Relaxed structures from a DFT study of the etch step (*Ge)(*GeH)(*Si)SiH + HCl(g) → (*Ge)(*GeH)(*Si)SiCl + H2(g) (HCl replacing H) on Si0.5Ge0.5(100)-(2×1), with one H on each dimer atom

They can include metastable forms and reference structures, such as a clean host or a free molecule. Learned potentials proposed many of the starting structures, and made any amorphous part.

A slab (ClGe28H25Si28), relaxed in r2SCAN+rVV10 with the first 32 atoms held:
82
Lattice="11.0667 0 0 0 11.0667 0 0 0 25" pbc="T T F"
H 3.598 0.842 6.015
H 9.121 0.841 6.005
H 4.704 1.916 6.021
H 10.257 1.954 6.036
H 0.807 3.582 6.037
H 6.372 3.599 6.016
H 1.93 4.685 6.029
H 7.483 4.721 6.046
H 9.133 6.326 6.044
H 3.584 6.371 6
H 4.724 7.489 6.036
H 10.237 7.505 6.044
H 0.831 9.102 6.049
H 6.342 9.119 6.042
H 1.928 10.234 6.016
H 7.467 10.225 6.018
Ge 2.767 0 6.959
Ge 8.3 0 6.959
Si 0 2.767 6.959
Ge 5.533 2.767 6.959
Ge 2.767 5.533 6.959
Si 8.3 5.533 6.959
Si 0 8.3 6.959
Si 5.533 8.3 6.959
Si 1.383 1.383 8.343
Ge 6.917 1.383 8.343
Si 4.15 4.15 8.343
Ge 9.683 4.15 8.343
Si 1.383 6.917 8.343
Si 6.917 6.917 8.343
Ge 4.15 9.683 8.343
Ge 9.683 9.683 8.343
Si 2.725 2.805 9.675
Si 0.049 5.513 9.703
Ge 5.533 5.536 9.721
Ge 2.755 8.279 9.741
Si 8.257 8.303 9.688
Si 5.549 11.045 9.715
Ge -0.001 0.045 9.76
Ge 8.332 2.742 9.786
Ge 4.116 1.379 10.985
Ge 9.662 6.899 10.986
Si 1.369 4.129 11.133
Si 6.934 4.166 11.058
Si 1.399 9.703 11.057
Si 9.714 1.397 11.226
Ge 4.166 6.924 11.223
Ge 6.902 9.662 11.171
Ge 5.535 2.775 12.355
Si 8.278 5.545 12.361
Ge 11.054 8.324 12.357
Si 2.774 11.051 12.365
Si 0.038 2.762 12.574
Ge 2.733 5.495 12.61
Ge 8.334 11.058 12.629
Si 5.534 8.308 12.655
Si 1.458 1.289 13.818
Ge 9.633 4.23 13.845
Ge 6.823 1.436 13.922
Ge 4.227 4.076 13.936
Si 6.981 6.83 13.857
Ge 1.292 6.991 13.921
Si 9.784 9.616 13.901
Si 4.082 9.777 13.863
Si 4.991 0.475 15.117
Ge 3.253 2.188 15.137
Si 6.068 5.055 15.117
Si 10.54 6.036 15.124
Ge 8.822 7.77 15.093
Ge 2.253 8.88 15.133
Si 0.505 10.597 15.068
Ge 7.782 3.311 15.15
H 5.349 0.108 16.514
H 5.725 5.432 16.515
H 10.867 5.653 16.529
H 8.443 8.144 16.549
H 0.151 11.009 16.459
H 2.826 2.538 16.571
H 8.191 2.966 16.591
H 2.608 8.534 16.585
H 6.75 8.186 17.103
Cl 5.512 8.293 17.456

A slab (ClGe28H25Si28), relaxed in r2SCAN+rVV10 with the first 32 atoms held:
82
Lattice="11.0667 0 0 0 11.0667 0 0 0 25" pbc="T T F"
H 3.598 0.842 6.015
H 9.121 0.841 6.005
H 4.704 1.916 6.021
H 10.257 1.954 6.036
H 0.807 3.582 6.037
H 6.372 3.599 6.016
H 1.93 4.685 6.029
H 7.483 4.721 6.046
H 9.133 6.326 6.044
H 3.584 6.371 6
H 4.724 7.489 6.036
H 10.237 7.505 6.044
H 0.831 9.102 6.049
H 6.342 9.119 6.042
H 1.928 10.234 6.016
H 7.467 10.225 6.018
Ge 2.767 0 6.959
Ge 8.3 0 6.959
Si 0 2.767 6.959
Ge 5.533 2.767 6.959
Ge 2.767 5.533 6.959
Si 8.3 5.533 6.959
Si 0 8.3 6.959
Si 5.533 8.3 6.959
Si 1.383 1.383 8.343
Ge 6.917 1.383 8.343
Si 4.15 4.15 8.343
Ge 9.683 4.15 8.343
Si 1.383 6.917 8.343
Si 6.917 6.917 8.343
Ge 4.15 9.683 8.343
Ge 9.683 9.683 8.343
Si 2.726 2.807 9.675
Si 0.051 5.512 9.702
Ge 5.533 5.533 9.721
Ge 2.754 8.277 9.741
Si 8.257 8.304 9.687
Si 5.55 11.048 9.715
Ge 11.064 0.046 9.76
Ge 8.332 2.74 9.787
Ge 4.119 1.384 10.986
Ge 9.666 6.902 10.982
Si 1.369 4.128 11.134
Si 6.932 4.162 11.062
Si 1.396 9.701 11.054
Si 9.713 1.397 11.23
Ge 4.163 6.919 11.222
Ge 6.906 9.668 11.17
Ge 5.536 2.772 12.371
Si 8.282 5.545 12.352
Ge 11.053 8.325 12.36
Si 2.769 11.056 12.353
Si 0.037 2.764 12.576
Ge 2.73 5.492 12.616
Si 5.535 8.309 12.641
Ge 8.338 11.059 12.64
Si 1.458 1.286 13.815
Ge 9.635 4.241 13.843
Si 6.996 6.846 13.838
Si 4.081 9.78 13.839
Ge 6.825 1.435 13.945
Ge 1.286 6.988 13.925
Si 9.782 9.608 13.911
Ge 4.219 4.069 13.952
Si 4.988 0.456 15.125
Si 6.077 5.071 15.089
Si 10.526 6.048 15.131
Ge 8.804 7.782 15.122
Ge 2.264 8.878 15.122
Si 0.51 10.594 15.069
Ge 3.247 2.173 15.153
Ge 7.791 3.32 15.158
H 5.337 0.026 16.509
H 5.741 5.502 16.49
H 10.865 5.646 16.527
H 8.373 8.15 16.549
H 0.166 11.008 16.461
H 2.795 2.517 16.577
H 8.213 3.001 16.599
H 2.662 8.537 16.567
H 5.606 4.062 17.759
Cl 5.476 2.919 18.336

A slab (ClGe28H25Si28), relaxed in r2SCAN+rVV10 with the first 32 atoms held:
82
Lattice="11.0667 0 0 0 11.0667 0 0 0 25" pbc="T T F"
H 3.598 0.842 6.015
H 9.121 0.841 6.005
H 4.704 1.916 6.021
H 10.257 1.954 6.036
H 0.807 3.582 6.037
H 6.372 3.599 6.016
H 1.93 4.685 6.029
H 7.483 4.721 6.046
H 9.133 6.326 6.044
H 3.584 6.371 6
H 4.724 7.489 6.036
H 10.237 7.505 6.044
H 0.831 9.102 6.049
H 6.342 9.119 6.042
H 1.928 10.234 6.016
H 7.467 10.225 6.018
Ge 2.767 0 6.959
Ge 8.3 0 6.959
Si 0 2.767 6.959
Ge 5.533 2.767 6.959
Ge 2.767 5.533 6.959
Si 8.3 5.533 6.959
Si 0 8.3 6.959
Si 5.533 8.3 6.959
Si 1.383 1.383 8.343
Ge 6.917 1.383 8.343
Si 4.15 4.15 8.343
Ge 9.683 4.15 8.343
Si 1.383 6.917 8.343
Si 6.917 6.917 8.343
Ge 4.15 9.683 8.343
Ge 9.683 9.683 8.343
Si 2.725 2.806 9.675
Si 0.049 5.513 9.702
Ge 5.534 5.535 9.721
Ge 2.755 8.279 9.742
Si 8.256 8.303 9.688
Si 5.549 11.046 9.715
Ge -0.001 0.045 9.76
Ge 8.332 2.741 9.786
Ge 4.116 1.379 10.986
Ge 9.662 6.9 10.985
Si 1.368 4.128 11.132
Si 6.934 4.166 11.059
Si 1.399 9.703 11.056
Si 9.714 1.397 11.227
Ge 4.168 6.925 11.223
Ge 6.901 9.663 11.172
Ge 5.536 2.774 12.358
Si 8.279 5.546 12.361
Ge 11.052 8.325 12.355
Si 2.773 11.051 12.364
Si 0.037 2.763 12.573
Ge 2.729 5.499 12.607
Ge 8.337 11.054 12.632
Si 5.535 8.309 12.657
Si 1.455 1.288 13.817
Ge 9.639 4.237 13.845
Ge 6.823 1.432 13.926
Ge 4.218 4.074 13.934
Si 6.996 6.845 13.857
Ge 1.287 6.992 13.918
Si 9.779 9.605 13.905
Si 4.079 9.775 13.864
Si 4.989 0.471 15.12
Ge 3.25 2.184 15.14
Ge 7.792 3.307 15.149
Si 6.077 5.051 15.085
Si 10.535 6.045 15.126
Ge 8.816 7.778 15.125
Ge 2.248 8.879 15.131
Si 0.5 10.596 15.065
H 5.345 0.105 16.519
H 5.728 5.421 16.499
H 10.878 5.647 16.523
H 0.149 11.01 16.456
H 2.822 2.534 16.574
H 8.185 2.978 16.598
H 8.421 8.149 16.559
H 2.604 8.532 16.58
H 5.647 7.094 17.129
Cl 5.53 8.331 17.477

A slab (ClGe28H23Si28), relaxed in r2SCAN+rVV10 with the first 32 atoms held:
80
Lattice="11.0667 0 0 0 11.0667 0 0 0 25" pbc="T T F"
H 3.598 0.842 6.015
H 9.121 0.841 6.005
H 4.704 1.916 6.021
H 10.257 1.954 6.036
H 0.807 3.582 6.037
H 6.372 3.599 6.016
H 1.93 4.685 6.029
H 7.483 4.721 6.046
H 9.133 6.326 6.044
H 3.584 6.371 6
H 4.724 7.489 6.036
H 10.237 7.505 6.044
H 0.831 9.102 6.049
H 6.342 9.119 6.042
H 1.928 10.234 6.016
H 7.467 10.225 6.018
Ge 2.767 0 6.959
Ge 8.3 0 6.959
Si 0 2.767 6.959
Ge 5.533 2.767 6.959
Ge 2.767 5.533 6.959
Si 8.3 5.533 6.959
Si 0 8.3 6.959
Si 5.533 8.3 6.959
Si 1.383 1.383 8.343
Ge 6.917 1.383 8.343
Si 4.15 4.15 8.343
Ge 9.683 4.15 8.343
Si 1.383 6.917 8.343
Si 6.917 6.917 8.343
Ge 4.15 9.683 8.343
Ge 9.683 9.683 8.343
Si 2.725 2.807 9.675
Si 0.049 5.512 9.702
Ge 5.533 5.534 9.721
Ge 2.753 8.279 9.742
Si 8.257 8.303 9.688
Si 5.549 11.048 9.714
Ge 11.065 0.046 9.761
Ge 8.334 2.739 9.786
Ge 4.118 1.385 10.986
Ge 9.665 6.9 10.986
Si 1.365 4.127 11.133
Si 6.935 4.163 11.057
Si 1.396 9.702 11.057
Si 9.716 1.397 11.232
Ge 4.162 6.92 11.221
Ge 6.906 9.668 11.168
Ge 5.542 2.774 12.363
Si 8.282 5.539 12.356
Ge 11.053 8.323 12.363
Si 2.769 11.056 12.358
Si 0.039 2.762 12.582
Ge 2.724 5.494 12.61
Si 5.535 8.311 12.639
Ge 8.342 11.055 12.638
Si 1.46 1.285 13.825
Si 6.995 6.849 13.835
Si 4.08 9.776 13.842
Ge 6.829 1.433 13.935
Ge 4.215 4.072 13.938
Ge 9.635 4.237 13.854
Ge 1.285 6.987 13.929
Si 9.782 9.604 13.913
Si 4.995 0.457 15.116
Ge 3.259 2.177 15.15
Si 6.065 5.073 15.079
Si 10.525 6.05 15.138
Ge 8.799 7.781 15.127
Ge 2.267 8.873 15.128
Si 0.511 10.588 15.073
Ge 7.779 3.32 15.158
H 5.348 0.044 16.505
H 10.865 5.651 16.534
H 0.164 11.001 16.465
H 2.834 2.53 16.582
H 8.16 3.007 16.613
H 8.366 8.153 16.551
H 2.664 8.531 16.571
Cl 5.568 5.674 17.011
